Relaxed structures from a DFT study of B on C's site at the extrinsic stacking fault on (111) in SiC (F-43m)

They can include metastable forms and reference structures, such as a clean host or a free molecule. Learned potentials proposed many of the starting structures, and made any amorphous part.

A guest at one site (BC119Si120, charge -1), relaxed in r2SCAN:
240
Lattice="9.2414 -5.3355 0 0 10.671 0 0 0 25.1666" pbc="T T T"
Si 3.098 -0.01 -0.002
Si 1.54 2.688 -0.002
Si 9.224 5.326 -0.002
C 4.625 -2.669 1.884
C 7.703 -2.669 1.881
C 3.098 -0.01 1.907
C 6.164 -0.003 1.884
C 1.54 2.689 1.907
C 4.618 2.667 1.881
C 7.697 2.666 1.884
C 0.001 5.34 1.884
C 3.08 5.34 1.884
C 6.157 5.332 1.884
C 9.223 5.325 1.907
C 1.54 8.006 1.881
Si 6.164 -3.559 2.503
Si 1.54 -0.883 2.502
Si 4.625 -0.892 2.514
Si 7.704 -0.89 2.503
Si 0.005 1.776 2.502
Si 3.075 1.776 2.503
Si 6.158 1.776 2.503
Si 4.617 4.445 2.503
Si 7.697 4.444 2.514
Si 1.54 4.451 2.514
Si -0.001 7.118 2.503
Si 3.081 7.118 2.503
C 6.162 -3.558 4.399
C 1.54 -0.89 4.401
C 4.627 -0.893 4.408
C 7.703 -0.89 4.399
C -0.001 1.779 4.401
C 3.081 1.779 4.402
C 6.159 1.777 4.399
C 4.619 4.446 4.399
C 7.694 4.442 4.408
C 1.54 4.454 4.408
C 0 7.116 4.399
C 3.081 7.116 4.399
Si 3.081 -1.777 5.022
Si 6.164 -1.78 5.024
Si 1.54 0.889 5.021
Si 4.62 0.888 5.022
Si 7.701 0.889 5.019
Si 0.002 3.557 5.022
Si 3.079 3.557 5.022
Si 6.157 3.555 5.024
Si 9.24 3.559 5.022
Si 1.54 6.229 5.024
Si 4.621 6.225 5.019
Si 7.702 6.223 5.022
C 7.701 -4.447 6.915
C 3.081 -1.778 6.915
C 6.163 -1.78 6.916
C 1.54 0.889 6.915
C 4.621 0.889 6.915
C 7.701 0.889 6.913
C 0 3.558 6.915
C 3.08 3.557 6.915
C 6.158 3.556 6.916
C 1.54 6.228 6.916
C 4.621 6.225 6.913
C -0.001 8.893 6.915
Si 4.621 -2.668 7.537
Si 7.702 -2.668 7.538
Si 0 0 7.537
Si 3.08 0 7.537
Si 6.161 0 7.537
Si 1.54 2.668 7.537
Si 4.619 2.667 7.538
Si 7.7 2.668 7.537
Si 0 5.336 7.537
Si 3.08 5.336 7.537
Si 6.16 5.335 7.537
Si 1.54 8.005 7.538
C 4.621 -2.668 9.426
C 7.702 -2.668 9.427
C 0 0 9.427
C 3.08 0 9.427
C 6.161 0 9.426
C 1.54 2.668 9.427
C 4.62 2.668 9.427
C 7.701 2.668 9.426
C 0 5.336 9.426
C 3.08 5.336 9.426
C 6.16 5.336 9.426
C 1.54 8.004 9.427
Si 6.161 -3.557 10.057
Si 1.54 -0.889 10.057
Si 4.621 -0.889 10.057
Si 7.701 -0.889 10.057
Si 0 1.779 10.057
Si 3.08 1.779 10.057
Si 6.161 1.779 10.057
Si 1.54 4.447 10.057
Si 4.62 4.446 10.057
Si 7.701 4.446 10.057
Si 0 7.114 10.057
Si 3.08 7.114 10.057
C 6.161 -3.557 11.949
C 1.54 -0.889 11.95
C 4.621 -0.889 11.949
C 7.701 -0.889 11.949
C 0 1.779 11.95
C 3.08 1.779 11.95
C 6.161 1.779 11.949
C 1.54 4.447 11.949
C 4.62 4.446 11.949
C 7.701 4.446 11.949
C 0 7.114 11.949
C 3.08 7.114 11.949
Si 4.62 -2.668 12.575
Si 7.701 -2.668 12.575
Si 0 0 12.575
Si 3.08 0 12.575
Si 6.161 0 12.575
Si 1.54 2.668 12.575
Si 4.621 2.668 12.575
Si 7.701 2.668 12.575
Si 0 5.336 12.575
Si 3.08 5.336 12.575
Si 6.161 5.336 12.575
Si 1.54 8.003 12.575
C 4.62 -2.668 14.459
C 7.7 -2.667 14.459
C 0 0 14.459
C 3.08 0 14.459
C 6.161 0.001 14.459
C 1.54 2.668 14.459
C 4.621 2.668 14.459
C 7.701 2.668 14.459
C -0.001 5.336 14.459
C 3.081 5.336 14.459
C 6.161 5.336 14.459
C 1.54 8.003 14.459
Si 7.701 -4.446 15.095
Si 3.08 -1.779 15.095
Si 6.16 -1.778 15.094
Si 1.54 0.889 15.095
Si 4.621 0.89 15.095
Si 7.701 0.889 15.095
Si 0 3.557 15.095
Si 3.081 3.557 15.095
Si 6.162 3.558 15.094
Si 1.54 6.224 15.094
Si 4.62 6.225 15.095
Si 0 8.892 15.095
C 7.701 -4.445 16.982
C 3.08 -1.779 16.982
C 6.158 -1.777 16.981
C 9.24 -1.778 16.982
C 1.54 0.889 16.983
C 4.621 0.89 16.982
C 7.701 0.889 16.985
C 3.081 3.557 16.982
C 6.163 3.559 16.981
C 1.54 6.222 16.982
C 4.621 6.225 16.985
C 0 8.892 16.982
Si 4.619 -2.667 17.615
Si 7.698 -2.666 17.611
Si 0 0 17.614
Si 3.081 0 17.614
Si 6.16 0.001 17.615
Si 1.54 2.668 17.614
Si 4.624 2.67 17.611
Si 7.702 2.669 17.615
Si 0 5.335 17.615
Si 3.08 5.335 17.615
Si 6.162 5.336 17.615
Si 1.54 8 17.611
C 4.619 -2.667 19.497
C 7.695 -2.664 19.487
C 0 0 19.492
C 3.081 0 19.492
C 6.159 0.001 19.497
C 1.54 2.668 19.492
C 4.626 2.671 19.487
C 7.703 2.668 19.497
C -0.001 5.334 19.497
C 3.081 5.334 19.497
C 6.162 5.337 19.497
C 1.54 7.997 19.487
Si 6.16 -3.555 20.13
Si 9.235 -3.553 20.123
Si 4.618 -0.888 20.132
Si 7.699 -0.89 20.13
Si 3.087 1.782 20.123
Si 6.161 1.781 20.13
Si 1.54 4.443 20.132
Si 4.623 4.446 20.13
Si 7.704 4.448 20.132
Si 0.001 7.113 20.13
Si 3.079 7.113 20.13
Si 1.54 9.774 20.123
C 6.158 -3.555 22.012
C 9.227 -3.549 21.986
C 4.619 -0.888 22.015
C 7.699 -0.888 22.012
C 3.094 1.787 21.986
C 6.163 1.78 22.012
C 1.54 4.444 22.015
C 4.623 4.448 22.012
C 7.703 4.448 22.015
C 0 7.112 22.012
C 3.08 7.111 22.012
C 1.54 9.766 21.986
Si 7.705 -4.442 22.648
Si 6.159 -1.777 22.646
Si 9.24 -1.783 22.648
Si 1.54 0.889 22.622
Si 4.617 0.893 22.648
Si 7.701 0.889 22.646
Si 3.082 3.552 22.648
Si 6.163 3.558 22.646
Si 1.54 6.223 22.646
Si 4.621 6.225 22.646
Si 0.005 8.894 22.648
Si 3.075 8.894 22.648
C 6.163 -1.779 24.532
C 9.229 -1.751 24.533
B 1.54 0.889 24.532
C 4.65 0.887 24.533
C 7.701 0.889 24.532
C 9.224 3.532 24.533
C 3.093 3.585 24.533
C 6.159 3.556 24.532
C 1.54 6.227 24.532
C 4.62 6.225 24.532
C 7.671 6.222 24.533
C 3.098 8.868 24.533
Si 7.706 -2.67 25.152
Si 6.169 -0.001 25.155
Si 9.238 0.007 25.155
Si 4.616 2.665 25.152
Si 7.696 2.661 25.155
Si 3.083 5.343 25.155
Si 6.153 5.335 25.155
Si 1.54 8.009 25.152
Si 4.625 7.997 25.155

A guest at one site (BC119Si120, charge -1), relaxed in r2SCAN:
240
Lattice="9.2414 -5.3355 0 0 10.671 0 0 0 25.1666" pbc="T T T"
C 4.623 -2.668 1.881
C 7.689 -2.64 1.881
B 0 0.001 1.88
C 3.111 -0.002 1.881
C 6.161 0 1.881
C 7.684 2.644 1.881
C 1.553 2.696 1.881
C 4.619 2.667 1.881
C 0 5.338 1.881
C 3.081 5.336 1.881
C 6.131 5.333 1.881
C 1.558 7.979 1.881
Si 6.166 -3.559 2.501
Si 1.558 -0.899 2.513
Si 4.629 -0.89 2.503
Si 7.698 -0.881 2.503
Si 0 1.799 2.513
Si 3.076 1.776 2.501
Si 6.157 1.773 2.503
Si 4.613 4.446 2.503
Si 7.684 4.437 2.513
Si 1.544 4.454 2.503
Si 0 7.12 2.501
Si 3.086 7.108 2.503
C 6.164 -3.558 4.396
C 1.559 -0.899 4.422
C 4.625 -0.892 4.399
C 7.702 -0.884 4.399
C 0 1.8 4.422
C 3.078 1.778 4.396
C 6.157 1.777 4.399
C 4.617 4.444 4.399
C 7.684 4.436 4.422
C 1.54 4.452 4.399
C 0 7.117 4.396
C 3.085 7.113 4.399
Si 7.707 -4.449 5.018
Si 3.085 -1.78 5.029
Si 6.165 -1.779 5.018
Si 1.535 0.887 5.018
Si 4.618 0.888 5.018
Si 7.701 0.893 5.018
Si 0 3.563 5.029
Si 3.078 3.556 5.018
Si 6.157 3.555 5.029
Si 1.541 6.229 5.018
Si 4.624 6.223 5.018
Si 0 8.899 5.018
C 7.701 -4.445 6.917
C 3.088 -1.782 6.923
C 6.163 -1.779 6.914
C 1.541 0.89 6.917
C 4.619 0.889 6.914
C 7.701 0.892 6.914
C 0 3.566 6.923
C 3.079 3.557 6.914
C 6.154 3.554 6.923
C 1.541 6.227 6.914
C 4.623 6.224 6.914
C 0 8.892 6.917
Si 4.625 -2.669 7.539
Si 7.703 -2.667 7.537
Si 0 0.001 7.536
Si 3.08 -0.001 7.537
Si 6.161 0.001 7.534
Si 1.539 2.668 7.537
Si 4.618 2.666 7.539
Si 7.701 2.67 7.537
Si 0 5.34 7.539
Si 3.081 5.336 7.534
Si 6.162 5.335 7.537
Si 1.542 8.005 7.537
C 4.624 -2.669 9.43
C 7.702 -2.667 9.429
C 0 0.001 9.429
C 3.081 0 9.429
C 6.161 0.001 9.427
C 1.54 2.669 9.429
C 4.619 2.667 9.43
C 7.701 2.668 9.429
C 0 5.339 9.43
C 3.081 5.336 9.427
C 6.161 5.336 9.429
C 1.541 8.004 9.429
Si 6.163 -3.557 10.058
Si 1.541 -0.889 10.057
Si 4.622 -0.889 10.056
Si 7.702 -0.888 10.056
Si 0 1.779 10.057
Si 3.08 1.778 10.058
Si 6.161 1.779 10.056
Si 1.54 4.447 10.056
Si 4.621 4.446 10.056
Si 7.702 4.447 10.057
Si 0 7.116 10.058
Si 3.082 7.115 10.056
C 6.162 -3.557 11.953
C 1.541 -0.889 11.952
C 4.621 -0.889 11.952
C 7.702 -0.888 11.952
C 0 1.779 11.952
C 3.08 1.779 11.953
C 6.161 1.779 11.952
C 1.541 4.447 11.952
C 4.621 4.447 11.952
C 7.702 4.447 11.952
C 0 7.115 11.953
C 3.081 7.114 11.952
Si 4.621 -2.667 12.575
Si 7.702 -2.667 12.575
Si 0 0.001 12.575
Si 3.081 0 12.575
Si 6.161 0.001 12.575
Si 1.541 2.668 12.575
Si 4.621 2.668 12.575
Si 7.701 2.668 12.575
Si 0 5.336 12.575
Si 3.081 5.336 12.575
Si 6.161 5.336 12.575
Si 1.541 8.004 12.575
C 4.621 -2.667 14.461
C 7.702 -2.667 14.461
C 0.001 0 14.461
C 3.081 0 14.461
C 6.161 0 14.461
C 1.541 2.668 14.461
C 4.621 2.668 14.461
C 7.702 2.668 14.461
C 0.001 5.336 14.461
C 3.081 5.336 14.461
C 6.161 5.336 14.461
C 1.541 8.004 14.461
Si 7.702 -4.446 15.094
Si 3.081 -1.778 15.094
Si 6.161 -1.778 15.095
Si 1.541 0.89 15.094
Si 4.621 0.89 15.095
Si 7.702 0.89 15.095
Si 0.001 3.557 15.094
Si 3.081 3.558 15.095
Si 6.162 3.558 15.094
Si 1.541 6.225 15.095
Si 4.621 6.225 15.095
Si 0.001 8.893 15.094
C 7.702 -4.446 16.985
C 3.08 -1.778 16.984
C 6.161 -1.778 16.985
C 1.541 0.89 16.985
C 4.622 0.89 16.985
C 7.702 0.889 16.985
C 0.001 3.557 16.984
C 3.081 3.558 16.985
C 6.162 3.558 16.984
C 1.541 6.225 16.985
C 4.621 6.225 16.985
C 0.001 8.893 16.985
Si 4.62 -2.667 17.613
Si 7.701 -2.667 17.613
Si 0.001 0 17.614
Si 3.081 0.001 17.613
Si 6.161 0 17.615
Si 1.541 2.668 17.613
Si 4.622 2.669 17.613
Si 7.702 2.668 17.613
Si 0.001 5.334 17.613
Si 3.081 5.336 17.615
Si 6.161 5.336 17.613
Si 1.541 8.003 17.613
C 4.619 -2.666 19.495
C 7.701 -2.667 19.495
C 0.001 0 19.495
C 3.081 0.001 19.495
C 6.161 0 19.498
C 1.541 2.668 19.495
C 4.624 2.67 19.495
C 7.702 2.667 19.495
C 0 5.333 19.495
C 3.081 5.336 19.498
C 6.161 5.336 19.495
C 1.54 8.003 19.495
Si 6.158 -3.555 20.126
Si 1.541 -0.889 20.128
Si 4.62 -0.888 20.13
Si 7.702 -0.89 20.13
Si 0.001 1.779 20.128
Si 3.084 1.781 20.126
Si 6.162 1.779 20.13
Si 1.541 4.445 20.13
Si 4.622 4.447 20.13
Si 7.701 4.446 20.128
Si 0.001 7.111 20.126
Si 3.08 7.115 20.13
C 6.156 -3.553 22.003
C 1.541 -0.889 22.007
C 4.62 -0.888 22.013
C 7.701 -0.891 22.012
C 0 1.779 22.007
C 3.087 1.782 22.003
C 6.163 1.779 22.012
C 1.541 4.445 22.013
C 4.623 4.448 22.012
C 7.701 4.446 22.007
C 0 7.108 22.003
C 3.079 7.115 22.012
Si 7.695 -4.442 22.638
Si 3.078 -1.777 22.647
Si 6.159 -1.779 22.645
Si 1.547 0.893 22.638
Si 4.622 0.892 22.645
Si 7.703 0.888 22.645
Si 0 3.554 22.647
Si 3.083 3.557 22.645
Si 6.164 3.559 22.647
Si 1.539 6.224 22.645
Si 4.621 6.227 22.645
Si 0 8.885 22.638
C 7.687 -4.438 24.501
C 3.079 -1.777 24.53
C 6.159 -1.777 24.528
C 1.555 0.898 24.501
C 4.623 0.891 24.528
C 7.702 0.887 24.528
C 0 3.555 24.53
C 3.083 3.559 24.528
C 6.163 3.558 24.53
C 1.541 6.222 24.528
C 4.619 6.227 24.528
C 0.001 8.876 24.501
Si 0.001 0 25.137
Si 4.619 -2.666 25.161
Si 7.7 -2.672 25.163
Si 3.077 0.004 25.163
Si 6.161 0 25.161
Si 1.542 2.663 25.163
Si 4.623 2.669 25.161
Si 7.707 2.669 25.163
Si 0 5.334 25.161
Si 3.081 5.336 25.161
Si 6.165 5.34 25.163
Si 1.536 8.005 25.163
